Relaxed point defects in KSr5Mn6O18 (P63/mcm)

Each is one defect in a periodic cell, named by the atoms that it adds and removes. Nearby atoms may have rearranged, and its site needn't be the most stable one. Unless it was free, the lattice is the bulk crystal's, which may come from another functional.

One O vacancy (K2Mn12O35Sr10), relaxed in r2SCAN:
59
Lattice="0 0 -9.0425 -4.7221 -8.1789 0 -4.7221 8.1789 0" pbc="T T T"
O -7 -4.027 -9.003
O -6.966 -1.425 -8.982
O -7.022 1.401 -9.041
O -2.44 1.413 -9.038
O -4.756 5.35 -8.969
Mn -3.22 5.457 -8.125
Mn -3.174 -5.435 -8.038
Mn -3.18 -0.011 -8.037
O -3.928 -4.193 -6.782
Sr -1.71 -2.697 -6.782
O -8.343 -1.523 -6.782
O -3.947 -1.246 -6.782
O -1.78 -0.046 -6.782
Sr -6.318 0.151 -6.782
O -3.892 1.233 -6.782
O -8.56 1.521 -6.782
Sr -1.531 2.534 -6.782
O -6.45 2.805 -6.782
O -3.594 4.221 -6.782
Mn -3.174 -5.435 -5.526
Mn -3.18 -0.011 -5.526
Mn -3.22 5.457 -5.438
O -7 -4.027 -4.561
O -6.966 -1.425 -4.582
O -4.756 5.35 -4.595
O -4.729 -5.418 -4.507
O -2.395 -4.078 -4.5
O -2.428 -1.396 -4.507
O -4.727 0.015 -4.501
K -0.008 0.008 -4.518
O -7.022 1.401 -4.523
O -2.44 1.413 -4.525
Sr -4.742 2.692 -4.462
Sr -4.685 -2.732 -4.296
Mn -6.294 -5.452 -3.517
Mn -1.596 -2.726 -3.505
Mn -6.292 0.004 -3.515
O -5.564 -4.198 -2.261
Sr -7.876 -2.687 -2.261
O -3.007 -2.727 -2.261
O -5.558 -1.249 -2.261
O -7.694 -0.04 -2.261
Sr -3.076 0.04 -2.261
O -5.581 1.236 -2.261
O -0.91 1.518 -2.261
Sr -7.901 2.623 -2.261
O -3.021 2.8 -2.261
O -5.59 4.204 -2.261
O -5.584 6.646 -2.261
Mn -6.294 -5.452 -1.005
Mn -1.596 -2.726 -1.016
Mn -6.292 0.004 -1.006
Sr -4.685 -2.732 -0.226
Sr -4.742 2.692 -0.059
O -4.729 -5.418 -0.014
O -2.395 -4.078 -0.021
O -2.428 -1.396 -0.014
O -4.727 0.015 -0.02
K -0.008 0.008 -0.003
